Relaxed structures from a DFT study of W at the (11-23)[1-100] symmetric tilt grain boundary in hcp Ru

They can include metastable forms and reference structures, such as a clean host or a free molecule. Learned potentials proposed many of the starting structures, and made any amorphous part.

A periodic cell (Ru155W), relaxed in r2SCAN with the first 21 atoms held:
156
Lattice="7.0255 -5.8839 0 7.0255 5.8839 0 0 0 26.038" pbc="T T T"
Ru 4.684 -3.165 0
Ru 9.367 -3.165 0
Ru 7.025 2.719 0
Ru 1.209 0.243 0.578
Ru 5.892 0.243 0.578
Ru 10.576 0.243 0.578
Ru 6.915 -2.147 1.208
Ru 4.573 3.737 1.208
Ru 9.257 3.737 1.208
Ru 6.079 -4.632 1.687
Ru 3.737 1.252 1.687
Ru 8.42 1.252 1.687
Ru 7.972 -4.632 24.351
Ru 5.631 1.252 24.351
Ru 10.314 1.252 24.351
Ru 7.135 -2.147 24.83
Ru 4.794 3.737 24.83
Ru 9.478 3.737 24.83
Ru 3.475 0.243 25.46
Ru 8.159 0.243 25.46
Ru 12.842 0.243 25.46
Ru 4.516 -1.293 2.033
Ru 9.2 -1.292 2.034
Ru 6.858 4.592 2.032
Ru 8.399 -3.759 2.558
Ru 6.057 2.125 2.558
Ru 10.74 2.125 2.558
Ru 2.164 -0.332 3.078
Ru 6.849 -0.333 3.079
Ru 11.532 -0.333 3.079
Ru 6.058 -2.788 3.593
Ru 3.717 3.095 3.594
Ru 8.402 3.097 3.596
Ru 6.856 -5.278 4.077
Ru 4.515 0.605 4.076
Ru 9.2 0.603 4.075
Ru 3.721 -1.877 4.539
Ru 8.405 -1.879 4.538
Ru 6.062 4.004 4.54
Ru 2.159 1.538 5.031
Ru 6.841 1.539 5.031
Ru 11.527 1.536 5.032
Ru 1.381 -0.932 5.523
Ru 6.066 -0.931 5.524
Ru 10.75 -0.931 5.528
Ru 6.85 -3.407 6.015
Ru 4.505 2.475 6.02
Ru 9.191 2.475 6.023
Ru 3.716 -0.006 6.507
Ru 8.4 -0.004 6.507
Ru 13.086 -0.003 6.505
Ru 4.506 -2.486 6.994
Ru 9.194 -2.48 6.993
Ru 6.846 3.397 6.994
Ru 1.38 0.922 7.487
Ru 6.061 0.917 7.482
Ru 10.744 0.918 7.485
Ru 2.15 -1.555 7.976
Ru 6.835 -1.55 7.977
Ru 11.519 -1.553 7.974
Ru 6.058 -4.02 8.471
Ru 3.715 1.861 8.485
Ru 8.4 1.864 8.471
Ru 4.511 -0.617 8.943
Ru 9.19 -0.618 8.945
Ru 6.848 5.272 8.941
Ru 3.709 -3.103 9.415
Ru 8.39 -3.108 9.432
Ru 6.048 2.781 9.421
Ru 2.167 0.304 9.925
Ru 6.841 0.324 9.907
Ru 11.525 0.332 9.928
Ru 6.051 -2.144 10.468
Ru 10.74 -2.132 10.454
Ru 8.389 3.748 10.459
Ru 6.801 -4.626 10.968
Ru 4.498 1.253 10.994
Ru 9.206 1.297 10.982
Ru 3.72 -1.264 11.336
Ru 8.368 -1.218 11.332
Ru 6.054 4.612 11.334
Ru 4.552 -3.748 11.817
W 9.256 -3.732 11.83
Ru 6.917 2.131 11.81
Ru 5.918 -0.283 12.406
Ru 10.574 -0.27 12.417
Ru 1.207 -0.247 12.42
Ru 7.051 -2.763 13.019
Ru 4.704 3.142 13.048
Ru 9.361 3.162 13.026
Ru 8.156 -0.253 13.625
Ru 12.839 -0.255 13.6
Ru 3.48 -0.233 13.594
Ru 4.794 -3.734 14.225
Ru 7.137 2.151 14.229
Ru 9.489 -3.736 14.259
Ru 5.645 -1.244 14.703
Ru 10.325 -1.243 14.705
Ru 7.98 4.641 14.711
Ru 7.187 -4.595 15.062
Ru 4.857 1.293 15.068
Ru 9.537 1.297 15.06
Ru 3.317 -2.126 15.581
Ru 7.992 -2.123 15.588
Ru 5.657 3.758 15.588
Ru 2.526 0.327 16.112
Ru 7.205 0.337 16.109
Ru 11.888 0.336 16.103
Ru 5.652 -3.09 16.616
Ru 10.344 -3.08 16.637
Ru 7.995 2.792 16.618
Ru 4.855 -0.606 17.097
Ru 9.538 -0.604 17.1
Ru 7.195 5.28 17.104
Ru 7.99 -4.008 17.567
Ru 5.648 1.878 17.57
Ru 10.33 1.877 17.564
Ru 2.526 -1.539 18.057
Ru 7.209 -1.541 18.058
Ru 11.894 -1.538 18.06
Ru 3.301 0.928 18.554
Ru 7.984 0.928 18.553
Ru 12.668 0.929 18.551
Ru 4.859 -2.475 19.042
Ru 9.541 -2.477 19.047
Ru 7.202 3.407 19.044
Ru 0.966 0.004 19.533
Ru 5.649 0.004 19.532
Ru 10.333 0.004 19.533
Ru 7.2 -3.402 20.021
Ru 4.858 2.482 20.024
Ru 9.542 2.481 20.022
Ru 3.299 -0.925 20.512
Ru 7.983 -0.924 20.513
Ru 12.667 -0.924 20.513
Ru 2.525 1.545 21.008
Ru 7.208 1.546 21.009
Ru 11.892 1.546 21.007
Ru 5.646 -1.871 21.5
Ru 10.329 -1.871 21.501
Ru 7.987 4.012 21.5
Ru 7.194 -5.274 21.961
Ru 4.852 0.61 21.961
Ru 9.536 0.611 21.962
Ru 7.992 -2.784 22.445
Ru 5.65 3.1 22.445
Ru 10.335 3.1 22.445
Ru 2.52 -0.332 22.959
Ru 7.204 -0.331 22.959
Ru 11.887 -0.33 22.96
Ru 5.652 -3.755 23.48
Ru 3.311 2.128 23.481
Ru 7.994 2.128 23.481
Ru 4.851 -1.292 24.009
Ru 9.536 -1.292 24.01
Ru 7.194 4.593 24.009

A periodic cell (Ru155W), relaxed in r2SCAN with the first 21 atoms held:
156
Lattice="7.0255 -5.8839 0 7.0255 5.8839 0 0 0 26.038" pbc="T T T"
Ru 4.684 -3.165 0
Ru 9.367 -3.165 0
Ru 7.025 2.719 0
Ru 1.209 0.243 0.578
Ru 5.892 0.243 0.578
Ru 10.576 0.243 0.578
Ru 6.915 -2.147 1.208
Ru 4.573 3.737 1.208
Ru 9.257 3.737 1.208
Ru 6.079 -4.632 1.687
Ru 3.737 1.252 1.687
Ru 8.42 1.252 1.687
Ru 7.972 -4.632 24.351
Ru 5.631 1.252 24.351
Ru 10.314 1.252 24.351
Ru 7.135 -2.147 24.83
Ru 4.794 3.737 24.83
Ru 9.478 3.737 24.83
Ru 3.475 0.243 25.46
Ru 8.159 0.243 25.46
Ru 12.842 0.243 25.46
Ru 4.518 -1.291 2.033
Ru 9.201 -1.29 2.033
Ru 6.86 4.593 2.033
Ru 8.401 -3.756 2.557
Ru 6.059 2.128 2.558
Ru 10.742 2.127 2.557
Ru 2.166 -0.331 3.081
Ru 6.85 -0.332 3.08
Ru 11.534 -0.33 3.078
Ru 6.062 -2.785 3.595
Ru 3.721 3.099 3.595
Ru 8.402 3.097 3.593
Ru 6.861 -5.274 4.077
Ru 4.519 0.608 4.077
Ru 9.202 0.609 4.075
Ru 3.726 -1.875 4.54
Ru 8.409 -1.874 4.539
Ru 6.068 4.008 4.54
Ru 2.163 1.544 5.027
Ru 6.847 1.542 5.032
Ru 11.531 1.543 5.028
Ru 1.388 -0.927 5.532
Ru 6.072 -0.927 5.529
Ru 10.754 -0.924 5.526
Ru 6.855 -3.405 6.018
Ru 4.511 2.482 6.015
Ru 9.196 2.481 6.021
Ru 3.723 -0.001 6.505
Ru 8.403 0.006 6.504
Ru 13.088 0.001 6.505
Ru 4.512 -2.482 7
Ru 9.194 -2.478 6.997
Ru 6.857 3.404 6.996
Ru 1.387 0.921 7.481
Ru 6.073 0.925 7.481
Ru 10.756 0.93 7.481
Ru 2.159 -1.544 7.979
Ru 6.849 -1.541 7.988
Ru 11.528 -1.538 7.978
Ru 6.062 -4.011 8.48
Ru 3.725 1.876 8.467
Ru 8.408 1.867 8.483
Ru 4.519 -0.607 8.939
Ru 9.204 -0.615 8.949
Ru 6.859 5.276 8.942
Ru 3.715 -3.094 9.415
Ru 8.393 -3.113 9.414
Ru 6.064 2.801 9.413
Ru 2.169 0.326 9.928
Ru 6.848 0.328 9.937
Ru 11.529 0.33 9.937
Ru 6.058 -2.14 10.46
Ru 10.78 -2.135 10.455
Ru 8.391 3.766 10.455
Ru 6.864 -4.597 10.992
Ru 4.523 1.295 10.96
Ru 9.209 1.312 10.976
Ru 3.723 -1.248 11.339
Ru 6.064 4.636 11.348
W 8.395 -1.276 11.366
Ru 9.272 -3.753 11.81
Ru 4.575 -3.729 11.814
Ru 6.921 2.148 11.811
Ru 1.217 -0.261 12.43
Ru 10.592 -0.262 12.412
Ru 5.867 -0.224 12.445
Ru 7.013 -2.746 13.03
Ru 4.675 3.131 13.014
Ru 9.364 3.141 13.023
Ru 3.459 -0.272 13.625
Ru 8.129 -0.258 13.63
Ru 12.84 -0.269 13.629
Ru 4.779 -3.747 14.231
Ru 9.467 -3.749 14.228
Ru 7.129 2.15 14.232
Ru 5.642 -1.253 14.71
Ru 10.313 -1.259 14.7
Ru 7.972 4.628 14.708
Ru 7.19 -4.607 15.07
Ru 4.845 1.28 15.056
Ru 9.532 1.286 15.058
Ru 3.304 -2.133 15.586
Ru 7.991 -2.139 15.584
Ru 5.643 3.749 15.584
Ru 2.512 0.325 16.109
Ru 7.191 0.334 16.12
Ru 11.874 0.322 16.109
Ru 5.642 -3.105 16.616
Ru 10.326 -3.101 16.615
Ru 7.986 2.784 16.618
Ru 4.845 -0.614 17.102
Ru 9.528 -0.611 17.099
Ru 7.186 5.271 17.102
Ru 7.981 -4.018 17.568
Ru 5.636 1.867 17.566
Ru 10.322 1.869 17.566
Ru 2.517 -1.549 18.057
Ru 7.201 -1.55 18.058
Ru 11.884 -1.55 18.057
Ru 3.293 0.922 18.553
Ru 7.977 0.92 18.555
Ru 12.659 0.922 18.553
Ru 4.852 -2.485 19.041
Ru 9.536 -2.484 19.041
Ru 7.193 3.4 19.043
Ru 0.959 -0.003 19.533
Ru 5.642 -0.004 19.532
Ru 10.325 -0.004 19.531
Ru 7.193 -3.408 20.022
Ru 4.852 2.475 20.022
Ru 9.535 2.476 20.022
Ru 3.294 -0.929 20.512
Ru 7.978 -0.931 20.512
Ru 12.662 -0.93 20.512
Ru 2.519 1.54 21.007
Ru 7.203 1.54 21.008
Ru 11.886 1.539 21.007
Ru 5.641 -1.876 21.5
Ru 10.325 -1.876 21.499
Ru 7.983 4.008 21.5
Ru 7.19 -5.278 21.962
Ru 4.848 0.606 21.961
Ru 9.532 0.606 21.961
Ru 7.989 -2.787 22.444
Ru 5.647 3.097 22.444
Ru 10.331 3.097 22.444
Ru 2.517 -0.333 22.959
Ru 7.201 -0.333 22.959
Ru 11.885 -0.333 22.959
Ru 5.651 -3.758 23.481
Ru 3.309 2.126 23.481
Ru 7.993 2.126 23.481
Ru 4.85 -1.293 24.008
Ru 9.534 -1.293 24.008
Ru 7.193 4.591 24.009

A periodic cell (Ru155W), relaxed in r2SCAN with the first 21 atoms held:
156
Lattice="7.0255 -5.8839 0 7.0255 5.8839 0 0 0 26.038" pbc="T T T"
Ru 4.684 -3.165 0
Ru 9.367 -3.165 0
Ru 7.025 2.719 0
Ru 1.209 0.243 0.578
Ru 5.892 0.243 0.578
Ru 10.576 0.243 0.578
Ru 6.915 -2.147 1.208
Ru 4.573 3.737 1.208
Ru 9.257 3.737 1.208
Ru 6.079 -4.632 1.687
Ru 3.737 1.252 1.687
Ru 8.42 1.252 1.687
Ru 7.972 -4.632 24.351
Ru 5.631 1.252 24.351
Ru 10.314 1.252 24.351
Ru 7.135 -2.147 24.83
Ru 4.794 3.737 24.83
Ru 9.478 3.737 24.83
Ru 3.475 0.243 25.46
Ru 8.159 0.243 25.46
Ru 12.842 0.243 25.46
Ru 4.517 -1.291 2.034
Ru 9.201 -1.291 2.033
Ru 6.859 4.593 2.033
Ru 8.4 -3.755 2.557
Ru 6.059 2.129 2.558
Ru 10.742 2.129 2.557
Ru 2.166 -0.33 3.08
Ru 6.85 -0.33 3.08
Ru 11.533 -0.33 3.08
Ru 6.061 -2.783 3.594
Ru 3.719 3.1 3.594
Ru 8.401 3.1 3.594
Ru 6.858 -5.271 4.077
Ru 4.517 0.61 4.077
Ru 9.201 0.612 4.077
Ru 3.724 -1.871 4.539
Ru 8.408 -1.871 4.539
Ru 6.065 4.01 4.538
Ru 2.161 1.545 5.031
Ru 6.844 1.546 5.031
Ru 11.528 1.547 5.031
Ru 1.387 -0.922 5.528
Ru 6.069 -0.922 5.527
Ru 10.753 -0.923 5.527
Ru 6.853 -3.4 6.014
Ru 4.511 2.484 6.016
Ru 9.195 2.484 6.015
Ru 3.722 0.004 6.508
Ru 8.402 0.007 6.506
Ru 13.087 0.004 6.511
Ru 4.51 -2.475 6.996
Ru 9.189 -2.472 6.996
Ru 6.851 3.411 6.997
Ru 1.385 0.928 7.482
Ru 6.065 0.933 7.488
Ru 10.751 0.928 7.486
Ru 2.16 -1.54 7.982
Ru 6.839 -1.536 7.983
Ru 11.528 -1.542 7.983
Ru 6.064 -4.014 8.466
Ru 3.723 1.879 8.461
Ru 8.408 1.879 8.47
Ru 4.514 -0.607 8.947
Ru 9.194 -0.601 8.939
Ru 6.855 5.279 8.934
Ru 3.719 -3.093 9.424
Ru 8.398 -3.084 9.421
Ru 6.064 2.79 9.428
Ru 2.168 0.343 9.929
Ru 6.85 0.331 9.942
Ru 11.531 0.339 9.928
Ru 8.394 3.766 10.433
Ru 6.055 -2.136 10.456
Ru 10.737 -2.113 10.455
Ru 6.852 -4.595 10.976
Ru 4.496 1.3 10.972
Ru 9.193 1.29 10.982
Ru 3.719 -1.255 11.341
Ru 8.423 -1.254 11.332
Ru 6.057 4.647 11.328
Ru 4.576 -3.735 11.819
Ru 9.254 -3.726 11.814
Ru 6.939 2.183 11.83
Ru 1.218 -0.253 12.413
Ru 10.577 -0.252 12.428
W 5.889 -0.239 12.423
Ru 7.002 -2.758 12.996
Ru 4.682 3.132 13.008
Ru 9.35 3.135 13.01
Ru 3.439 -0.273 13.649
Ru 8.122 -0.273 13.633
Ru 12.836 -0.266 13.617
Ru 9.481 -3.754 14.228
Ru 4.791 -3.749 14.237
Ru 7.122 2.13 14.242
Ru 5.654 -1.255 14.718
Ru 10.334 -1.261 14.7
Ru 7.982 4.625 14.702
Ru 7.192 -4.607 15.058
Ru 4.844 1.274 15.063
Ru 9.532 1.278 15.057
Ru 3.303 -2.139 15.578
Ru 7.992 -2.141 15.57
Ru 5.643 3.748 15.577
Ru 2.511 0.32 16.119
Ru 7.205 0.322 16.124
Ru 11.883 0.322 16.108
Ru 5.648 -3.112 16.623
Ru 10.326 -3.104 16.622
Ru 7.99 2.78 16.62
Ru 4.844 -0.613 17.107
Ru 9.531 -0.618 17.097
Ru 7.188 5.265 17.098
Ru 7.983 -4.02 17.567
Ru 5.642 1.865 17.567
Ru 10.324 1.862 17.566
Ru 2.521 -1.551 18.058
Ru 7.204 -1.553 18.057
Ru 11.887 -1.552 18.056
Ru 12.662 0.92 18.549
Ru 3.296 0.917 18.554
Ru 7.979 0.918 18.555
Ru 4.854 -2.488 19.044
Ru 9.537 -2.488 19.043
Ru 7.196 3.398 19.043
Ru 0.96 -0.006 19.532
Ru 5.646 -0.006 19.534
Ru 10.328 -0.005 19.531
Ru 7.196 -3.411 20.022
Ru 4.854 2.473 20.022
Ru 9.537 2.472 20.022
Ru 3.296 -0.933 20.513
Ru 7.98 -0.933 20.511
Ru 12.664 -0.934 20.513
Ru 2.521 1.537 21.008
Ru 7.205 1.538 21.009
Ru 11.889 1.537 21.006
Ru 5.643 -1.879 21.5
Ru 10.327 -1.878 21.499
Ru 7.985 4.006 21.499
Ru 7.191 -5.28 21.962
Ru 4.849 0.604 21.962
Ru 9.533 0.604 21.961
Ru 7.991 -2.788 22.445
Ru 5.648 3.097 22.445
Ru 10.332 3.096 22.445
Ru 2.518 -0.334 22.959
Ru 7.202 -0.334 22.959
Ru 11.885 -0.334 22.96
Ru 5.651 -3.759 23.48
Ru 3.31 2.125 23.481
Ru 7.994 2.125 23.481
Ru 4.85 -1.294 24.008
Ru 9.534 -1.294 24.008
Ru 7.193 4.59 24.009

A periodic cell (Ru155W), relaxed in r2SCAN with the first 21 atoms held:
156
Lattice="7.0255 -5.8839 0 7.0255 5.8839 0 0 0 26.038" pbc="T T T"
Ru 4.684 -3.165 0
Ru 9.367 -3.165 0
Ru 7.025 2.719 0
Ru 1.209 0.243 0.578
Ru 5.892 0.243 0.578
Ru 10.576 0.243 0.578
Ru 6.915 -2.147 1.208
Ru 4.573 3.737 1.208
Ru 9.257 3.737 1.208
Ru 6.079 -4.632 1.687
Ru 3.737 1.252 1.687
Ru 8.42 1.252 1.687
Ru 7.972 -4.632 24.351
Ru 5.631 1.252 24.351
Ru 10.314 1.252 24.351
Ru 7.135 -2.147 24.83
Ru 4.794 3.737 24.83
Ru 9.478 3.737 24.83
Ru 3.475 0.243 25.46
Ru 8.159 0.243 25.46
Ru 12.842 0.243 25.46
Ru 4.515 -1.292 2.032
Ru 9.2 -1.292 2.033
Ru 6.857 4.593 2.032
Ru 8.399 -3.757 2.559
Ru 6.057 2.127 2.557
Ru 10.741 2.126 2.558
Ru 2.164 -0.331 3.078
Ru 6.847 -0.332 3.08
Ru 11.532 -0.331 3.079
Ru 6.058 -2.786 3.594
Ru 3.716 3.098 3.595
Ru 8.4 3.098 3.595
Ru 6.856 -5.276 4.077
Ru 4.515 0.607 4.077
Ru 9.197 0.608 4.077
Ru 3.72 -1.875 4.54
Ru 8.405 -1.876 4.54
Ru 6.063 4.008 4.54
Ru 2.158 1.542 5.031
Ru 6.842 1.54 5.031
Ru 11.524 1.542 5.031
Ru 1.381 -0.927 5.527
Ru 6.066 -0.926 5.526
Ru 10.749 -0.927 5.527
Ru 6.849 -3.405 6.015
Ru 4.505 2.481 6.018
Ru 9.19 2.479 6.017
Ru 3.715 0 6.506
Ru 8.397 0 6.507
Ru 13.082 -0.001 6.504
Ru 4.505 -2.48 6.995
Ru 9.188 -2.48 6.999
Ru 6.847 3.404 7
Ru 1.378 0.925 7.486
Ru 6.063 0.926 7.486
Ru 10.745 0.926 7.487
Ru 2.152 -1.544 7.98
Ru 6.838 -1.541 7.984
Ru 11.518 -1.546 7.98
Ru 6.053 -4.009 8.465
Ru 3.715 1.868 8.478
Ru 8.397 1.869 8.476
Ru 4.505 -0.606 8.938
Ru 9.186 -0.611 8.933
Ru 6.85 5.272 8.935
Ru 3.71 -3.095 9.414
Ru 8.39 -3.102 9.423
Ru 6.052 2.786 9.417
Ru 2.154 0.327 9.937
Ru 6.832 0.326 9.938
Ru 11.525 0.328 9.935
Ru 6.04 -2.137 10.471
Ru 10.728 -2.128 10.46
Ru 8.39 3.754 10.458
Ru 6.841 -4.61 10.961
Ru 4.505 1.29 10.965
Ru 9.187 1.29 10.983
Ru 3.717 -1.252 11.334
Ru 8.393 -1.253 11.339
Ru 6.061 4.63 11.331
Ru 4.544 -3.745 11.804
Ru 9.241 -3.73 11.817
Ru 6.91 2.155 11.809
Ru 1.206 -0.25 12.436
Ru 10.57 -0.252 12.431
Ru 5.896 -0.236 12.425
W 7.022 -2.781 13.019
Ru 4.687 3.152 13.022
Ru 9.359 3.151 13.018
Ru 3.477 -0.256 13.61
Ru 12.841 -0.254 13.603
Ru 8.15 -0.241 13.614
Ru 4.804 -3.735 14.222
Ru 9.501 -3.748 14.234
Ru 7.135 2.151 14.229
Ru 5.651 -1.256 14.699
Ru 10.327 -1.254 14.704
Ru 7.983 4.628 14.707
Ru 7.203 -4.611 15.079
Ru 4.857 1.289 15.057
Ru 9.539 1.288 15.073
Ru 3.319 -2.129 15.58
Ru 8.006 -2.137 15.569
Ru 5.657 3.753 15.582
Ru 2.52 0.328 16.105
Ru 7.213 0.325 16.101
Ru 11.891 0.327 16.102
Ru 5.655 -3.102 16.615
Ru 10.336 -3.096 16.624
Ru 7.993 2.785 16.62
Ru 4.859 -0.612 17.105
Ru 9.541 -0.607 17.101
Ru 7.196 5.271 17.103
Ru 7.993 -4.01 17.574
Ru 5.649 1.869 17.562
Ru 10.331 1.868 17.56
Ru 2.528 -1.548 18.059
Ru 7.208 -1.543 18.056
Ru 11.893 -1.545 18.059
Ru 3.301 0.924 18.551
Ru 7.984 0.925 18.552
Ru 12.668 0.924 18.552
Ru 4.86 -2.481 19.039
Ru 9.543 -2.481 19.044
Ru 7.201 3.402 19.038
Ru 0.967 -0.002 19.534
Ru 5.651 -0.001 19.531
Ru 10.333 0 19.533
Ru 7.199 -3.407 20.023
Ru 4.858 2.477 20.021
Ru 9.543 2.479 20.021
Ru 3.3 -0.929 20.511
Ru 7.983 -0.928 20.513
Ru 12.668 -0.928 20.511
Ru 2.525 1.542 21.007
Ru 7.208 1.539 21.008
Ru 11.892 1.541 21.006
Ru 5.646 -1.875 21.499
Ru 10.33 -1.874 21.5
Ru 7.987 4.009 21.5
Ru 7.194 -5.277 21.961
Ru 4.852 0.607 21.961
Ru 9.535 0.607 21.961
Ru 7.992 -2.785 22.444
Ru 5.651 3.099 22.444
Ru 10.334 3.098 22.444
Ru 2.519 -0.332 22.96
Ru 7.204 -0.332 22.959
Ru 11.887 -0.331 22.96
Ru 5.652 -3.758 23.479
Ru 3.311 2.126 23.48
Ru 7.994 2.127 23.481
Ru 4.851 -1.293 24.008
Ru 9.536 -1.292 24.009
Ru 7.194 4.592 24.01

A periodic cell (Ru155W), relaxed in r2SCAN with the first 21 atoms held:
156
Lattice="7.0255 -5.8839 0 7.0255 5.8839 0 0 0 26.038" pbc="T T T"
Ru 4.684 -3.165 0
Ru 9.367 -3.165 0
Ru 7.025 2.719 0
Ru 1.209 0.243 0.578
Ru 5.892 0.243 0.578
Ru 10.576 0.243 0.578
Ru 6.915 -2.147 1.208
Ru 4.573 3.737 1.208
Ru 9.257 3.737 1.208
Ru 6.079 -4.632 1.687
Ru 3.737 1.252 1.687
Ru 8.42 1.252 1.687
Ru 7.972 -4.632 24.351
Ru 5.631 1.252 24.351
Ru 10.314 1.252 24.351
Ru 7.135 -2.147 24.83
Ru 4.794 3.737 24.83
Ru 9.478 3.737 24.83
Ru 3.475 0.243 25.46
Ru 8.159 0.243 25.46
Ru 12.842 0.243 25.46
Ru 4.517 -1.293 2.033
Ru 9.2 -1.291 2.033
Ru 6.858 4.593 2.037
Ru 8.4 -3.757 2.558
Ru 6.057 2.126 2.556
Ru 10.742 2.126 2.557
Ru 2.166 -0.333 3.079
Ru 6.85 -0.332 3.077
Ru 11.534 -0.332 3.079
Ru 6.06 -2.787 3.594
Ru 3.718 3.096 3.595
Ru 8.402 3.097 3.595
Ru 6.859 -5.278 4.074
Ru 4.517 0.607 4.076
Ru 9.202 0.607 4.074
Ru 3.724 -1.878 4.541
Ru 8.406 -1.875 4.54
Ru 6.065 4.006 4.546
Ru 2.158 1.542 5.031
Ru 6.842 1.539 5.034
Ru 11.528 1.539 5.032
Ru 1.385 -0.931 5.525
Ru 6.063 -0.927 5.523
Ru 10.752 -0.93 5.526
Ru 6.851 -3.406 6.017
Ru 4.512 2.474 6.018
Ru 9.192 2.476 6.019
Ru 3.72 -0.004 6.499
Ru 8.407 0.003 6.502
Ru 13.089 -0.006 6.505
Ru 4.509 -2.482 6.999
Ru 9.191 -2.48 6.996
Ru 6.849 3.4 6.995
Ru 1.381 0.923 7.484
Ru 6.066 0.916 7.497
Ru 10.75 0.921 7.492
Ru 6.841 -1.551 7.98
Ru 2.158 -1.547 7.983
Ru 11.524 -1.548 7.983
Ru 6.054 -4.026 8.472
Ru 3.723 1.874 8.468
Ru 8.402 1.867 8.466
Ru 4.508 -0.613 8.943
Ru 9.193 -0.614 8.942
Ru 6.857 5.269 8.941
Ru 3.713 -3.107 9.421
Ru 8.405 -3.099 9.424
Ru 6.05 2.784 9.413
Ru 2.159 0.327 9.923
Ru 6.847 0.333 9.941
Ru 11.528 0.329 9.936
W 6.064 -2.139 10.484
Ru 10.74 -2.136 10.462
Ru 8.395 3.745 10.457
Ru 6.853 -4.624 11
Ru 4.51 1.281 10.983
Ru 9.202 1.279 10.992
Ru 8.426 -1.259 11.34
Ru 3.685 -1.234 11.349
Ru 6.063 4.619 11.335
Ru 4.56 -3.745 11.828
Ru 9.251 -3.747 11.81
Ru 6.911 2.147 11.813
Ru 1.236 -0.275 12.418
Ru 10.594 -0.276 12.432
Ru 5.889 -0.242 12.441
Ru 7.038 -2.724 13.046
Ru 9.35 3.137 13.018
Ru 4.688 3.153 13.026
Ru 3.472 -0.256 13.63
Ru 8.155 -0.253 13.608
Ru 12.855 -0.239 13.589
Ru 4.801 -3.73 14.24
Ru 9.479 -3.74 14.229
Ru 7.133 2.146 14.232
Ru 10.317 -1.255 14.709
Ru 5.639 -1.247 14.716
Ru 7.976 4.631 14.709
Ru 7.192 -4.592 15.061
Ru 4.851 1.292 15.063
Ru 9.535 1.287 15.056
Ru 3.309 -2.129 15.584
Ru 8 -2.127 15.59
Ru 5.655 3.757 15.587
Ru 2.515 0.331 16.111
Ru 7.203 0.334 16.109
Ru 11.887 0.332 16.102
Ru 5.649 -3.095 16.623
Ru 10.332 -3.097 16.62
Ru 7.991 2.788 16.616
Ru 4.849 -0.607 17.104
Ru 9.535 -0.609 17.102
Ru 7.192 5.274 17.104
Ru 7.985 -4.011 17.569
Ru 5.643 1.873 17.565
Ru 10.328 1.872 17.567
Ru 2.522 -1.544 18.058
Ru 7.206 -1.544 18.059
Ru 11.888 -1.544 18.057
Ru 3.296 0.925 18.554
Ru 7.981 0.926 18.553
Ru 12.664 0.925 18.552
Ru 4.855 -2.48 19.044
Ru 9.539 -2.48 19.044
Ru 7.198 3.405 19.042
Ru 0.963 0 19.533
Ru 5.646 0.001 19.533
Ru 10.33 0.001 19.532
Ru 7.196 -3.405 20.023
Ru 4.855 2.479 20.022
Ru 9.539 2.479 20.022
Ru 3.297 -0.927 20.512
Ru 7.981 -0.927 20.513
Ru 12.665 -0.927 20.512
Ru 2.522 1.543 21.008
Ru 7.206 1.543 21.008
Ru 11.89 1.543 21.007
Ru 5.644 -1.873 21.501
Ru 10.327 -1.873 21.5
Ru 7.985 4.01 21.5
Ru 7.192 -5.276 21.962
Ru 4.85 0.609 21.962
Ru 9.534 0.609 21.961
Ru 7.991 -2.785 22.445
Ru 5.649 3.099 22.445
Ru 10.333 3.099 22.445
Ru 2.519 -0.332 22.959
Ru 7.203 -0.331 22.959
Ru 11.886 -0.332 22.959
Ru 5.651 -3.757 23.481
Ru 3.31 2.127 23.481
Ru 7.994 2.127 23.481
Ru 4.851 -1.292 24.009
Ru 9.535 -1.292 24.009
Ru 7.193 4.592 24.009
